Relaxed structures from a DFT study of CH2OH adsorbed on Si-terminated TaSi2(10-12)

They can include metastable forms and reference structures, such as a clean host or a free molecule. Learned potentials proposed many of the starting structures, and made any amorphous part.

A slab (CH3OSi60Ta27), relaxed in rev-vdW-DF2 with the first 45 atoms held:
92
Lattice="14.3049 0 0 -4.6427 10.6756 0 0 0 22.5" pbc="T T F"
Si 10.787 1.638 6
Si 6.519 2.264 6.038
Si -0.298 5.197 6
Si 9.74 5.822 6.038
Si 2.923 8.755 6
Si -1.344 9.381 6.038
Si 13.721 0.529 6.488
Si 2.636 4.087 6.488
Si 5.857 7.646 6.488
Ta 8.317 0.564 6.88
Si 4.068 1.101 6.86
Ta 11.538 4.123 6.88
Si 7.289 4.66 6.86
Ta 0.454 7.681 6.88
Si 10.509 8.218 6.86
Ta 0.257 3.004 7.31
Ta 3.478 6.563 7.31
Ta 6.698 10.121 7.31
Ta 1.67 0.107 7.74
Ta 4.891 3.665 7.74
Ta 8.112 7.224 7.74
Si 9.069 3.049 7.759
Si -2.015 6.607 7.759
Si 1.205 10.166 7.759
Si 12.182 1.921 8.132
Si 1.098 5.48 8.132
Si 4.319 9.038 8.132
Si 6.761 2.045 8.581
Si 2.493 2.671 8.62
Si 9.981 5.604 8.581
Si 5.714 6.229 8.62
Si -1.103 9.162 8.581
Si 8.935 9.788 8.62
Si 9.695 0.936 9.069
Si -1.389 4.494 9.069
Si 1.831 8.053 9.069
Si 0.042 1.508 9.442
Si 3.263 5.067 9.442
Si 6.483 8.625 9.442
Ta 4.291 0.971 9.461
Ta 7.512 4.53 9.461
Ta 10.733 8.088 9.461
Ta 10.536 3.411 9.891
Ta -0.548 6.97 9.891
Ta 2.672 10.528 9.891
Ta 11.959 0.512 10.305
Si 5.046 3.442 10.306
Ta 0.863 4.072 10.294
Si 8.281 7.005 10.327
Ta 4.082 7.633 10.299
Si -2.805 10.571 10.312
Si 8.181 2.325 10.691
Si 11.404 5.887 10.69
Si 0.314 9.437 10.689
Si 2.711 2.466 11.245
Si 12.765 3.092 11.165
Si 5.914 6.005 11.216
Si 1.693 6.642 11.168
Si 4.912 10.209 11.178
Si 9.14 9.564 11.342
Si 5.662 1.368 11.707
Si 8.859 4.922 11.722
Si -2.257 8.473 11.796
Ta 0.286 1.456 11.996
Ta 3.506 4.968 12.02
Ta 6.705 8.518 12.025
Si 10.391 1.927 12.21
Si -0.669 5.482 12.181
Si 2.539 9.046 12.197
Ta 3.358 0.239 12.368
Ta 6.541 3.782 12.374
Ta 9.744 7.303 12.452
Ta 7.916 0.919 12.837
Ta 11.133 4.469 12.828
Ta 0.047 8.036 12.839
Si 12.185 0.278 12.938
Si 1.13 3.837 12.939
Si 4.337 7.371 12.94
Si 4.149 2.667 13.236
Si 7.254 6.205 13.229
Si -3.6 9.995 13.249
Si 12.79 2.665 13.57
Si 8.87 3.315 13.621
Si 1.682 6.209 13.569
Si -2.154 6.786 13.619
Si 4.844 9.72 13.58
Si 1.011 10.432 13.606
O 9.331 8.042 14.579
H 8.374 8.279 14.583
C 10.132 9.233 14.919
H -3.32 8.874 15.514
H 9.526 9.91 15.54

A slab (CH3OSi60Ta27), relaxed in rev-vdW-DF2 with the first 45 atoms held:
92
Lattice="14.3049 0 0 -4.6427 10.6756 0 0 0 22.5" pbc="T T F"
Si 10.787 1.638 6
Si 6.519 2.264 6.038
Si -0.298 5.197 6
Si 9.74 5.822 6.038
Si 2.923 8.755 6
Si -1.344 9.381 6.038
Si 13.721 0.529 6.488
Si 2.636 4.087 6.488
Si 5.857 7.646 6.488
Ta 8.317 0.564 6.88
Si 4.068 1.101 6.86
Ta 11.538 4.123 6.88
Si 7.289 4.66 6.86
Ta 0.454 7.681 6.88
Si 10.509 8.218 6.86
Ta 0.257 3.004 7.31
Ta 3.478 6.563 7.31
Ta 6.698 10.121 7.31
Ta 1.67 0.107 7.74
Ta 4.891 3.665 7.74
Ta 8.112 7.224 7.74
Si 9.069 3.049 7.759
Si -2.015 6.607 7.759
Si 1.205 10.166 7.759
Si 12.182 1.921 8.132
Si 1.098 5.48 8.132
Si 4.319 9.038 8.132
Si 6.761 2.045 8.581
Si 2.493 2.671 8.62
Si 9.981 5.604 8.581
Si 5.714 6.229 8.62
Si -1.103 9.162 8.581
Si 8.935 9.788 8.62
Si 9.695 0.936 9.069
Si -1.389 4.494 9.069
Si 1.831 8.053 9.069
Si 0.042 1.508 9.442
Si 3.263 5.067 9.442
Si 6.483 8.625 9.442
Ta 4.291 0.971 9.461
Ta 7.512 4.53 9.461
Ta 10.733 8.088 9.461
Ta 10.536 3.411 9.891
Ta -0.548 6.97 9.891
Ta 2.672 10.528 9.891
Ta 11.948 0.514 10.294
Si 5.057 3.446 10.323
Ta 0.863 4.074 10.3
Si 8.279 7.014 10.312
Ta 4.096 7.63 10.302
Si -2.818 10.56 10.304
Si 8.181 2.329 10.692
Si 11.399 5.879 10.689
Si 0.318 9.441 10.69
Si 2.696 2.448 11.224
Si 12.779 3.084 11.167
Si 1.691 6.649 11.176
Si 9.151 9.584 11.246
Si 4.902 10.209 11.163
Si 5.912 6.008 11.345
Si 5.642 1.364 11.715
Si -2.2 8.484 11.706
Si 8.828 4.916 11.798
Ta 0.288 1.409 12.019
Ta 3.485 4.963 12.023
Ta 6.727 8.574 11.996
Si 10.419 1.92 12.177
Si -0.678 5.487 12.201
Si 2.528 9.046 12.208
Ta 3.322 0.223 12.369
Ta 6.52 3.748 12.446
Ta 9.8 7.357 12.367
Ta 7.911 0.912 12.831
Ta 11.135 4.478 12.838
Ta 0.053 8.037 12.838
Si 12.219 0.279 12.94
Si 1.12 3.821 12.942
Si 4.316 7.397 12.938
Si 4.061 2.642 13.23
Si 7.479 6.434 13.245
Si -3.712 9.786 13.235
Si 12.776 2.655 13.568
Si 8.945 3.218 13.614
Si 1.642 6.18 13.579
Si -2.209 6.875 13.607
Si 4.929 9.786 13.569
Si 1.003 10.436 13.618
O 6.159 4.516 14.576
C 6.971 5.679 14.94
H 6.047 3.881 15.311
H 7.868 5.356 15.494
H 6.368 6.356 15.567

A slab (CH3OSi60Ta27), relaxed in rev-vdW-DF2 with the first 45 atoms held:
92
Lattice="14.3049 0 0 -4.6427 10.6756 0 0 0 22.5" pbc="T T F"
Si 10.787 1.638 6
Si 6.519 2.264 6.038
Si -0.298 5.197 6
Si 9.74 5.822 6.038
Si 2.923 8.755 6
Si -1.344 9.381 6.038
Si 13.721 0.529 6.488
Si 2.636 4.087 6.488
Si 5.857 7.646 6.488
Ta 8.317 0.564 6.88
Si 4.068 1.101 6.86
Ta 11.538 4.123 6.88
Si 7.289 4.66 6.86
Ta 0.454 7.681 6.88
Si 10.509 8.218 6.86
Ta 0.257 3.004 7.31
Ta 3.478 6.563 7.31
Ta 6.698 10.121 7.31
Ta 1.67 0.107 7.74
Ta 4.891 3.665 7.74
Ta 8.112 7.224 7.74
Si 9.069 3.049 7.759
Si -2.015 6.607 7.759
Si 1.205 10.166 7.759
Si 12.182 1.921 8.132
Si 1.098 5.48 8.132
Si 4.319 9.038 8.132
Si 6.761 2.045 8.581
Si 2.493 2.671 8.62
Si 9.981 5.604 8.581
Si 5.714 6.229 8.62
Si -1.103 9.162 8.581
Si 8.935 9.788 8.62
Si 9.695 0.936 9.069
Si -1.389 4.494 9.069
Si 1.831 8.053 9.069
Si 0.042 1.508 9.442
Si 3.263 5.067 9.442
Si 6.483 8.625 9.442
Ta 4.291 0.971 9.461
Ta 7.512 4.53 9.461
Ta 10.733 8.088 9.461
Ta 10.536 3.411 9.891
Ta -0.548 6.97 9.891
Ta 2.672 10.528 9.891
Ta 11.948 0.517 10.304
Si 5.04 3.441 10.303
Ta 0.86 4.072 10.299
Si 8.266 6.996 10.309
Ta 4.086 7.626 10.301
Si -2.818 10.566 10.304
Si 8.18 2.314 10.689
Si 11.395 5.891 10.713
Si 0.313 9.446 10.691
Si 12.773 3.073 11.163
Si 5.934 6.027 11.25
Si 1.695 6.63 11.164
Si 4.919 10.188 11.175
Si 2.7 2.464 11.255
Si 9.139 9.587 11.256
Si 5.633 1.361 11.705
Si -2.208 8.492 11.686
Si 8.889 4.911 11.768
Ta 0.291 1.41 12.017
Ta 3.517 4.966 12.019
Ta 6.738 8.527 12.02
Si 10.382 1.956 12.241
Si -0.695 5.484 12.2
Si 2.534 9.014 12.201
Ta 3.314 0.236 12.379
Ta 6.517 3.793 12.371
Ta 9.756 7.367 12.38
Ta 7.884 0.86 12.792
Ta 0.049 8.026 12.823
Si 1.13 3.832 12.935
Ta 11.181 4.501 12.881
Si 4.367 7.357 12.949
Si 12.197 0.265 12.951
Si 4.153 2.668 13.236
Si -3.706 9.792 13.224
Si 7.357 6.243 13.257
Si 12.839 2.659 13.556
Si 8.712 3.159 13.627
Si 1.689 6.21 13.568
Si -2.212 6.968 13.603
Si 4.857 9.715 13.573
Si 0.989 10.419 13.604
O 10.475 4.725 15.04
H 10.069 5.617 15.095
C 9.451 3.701 15.316
H 9.985 2.861 15.787
H 8.718 4.101 16.032
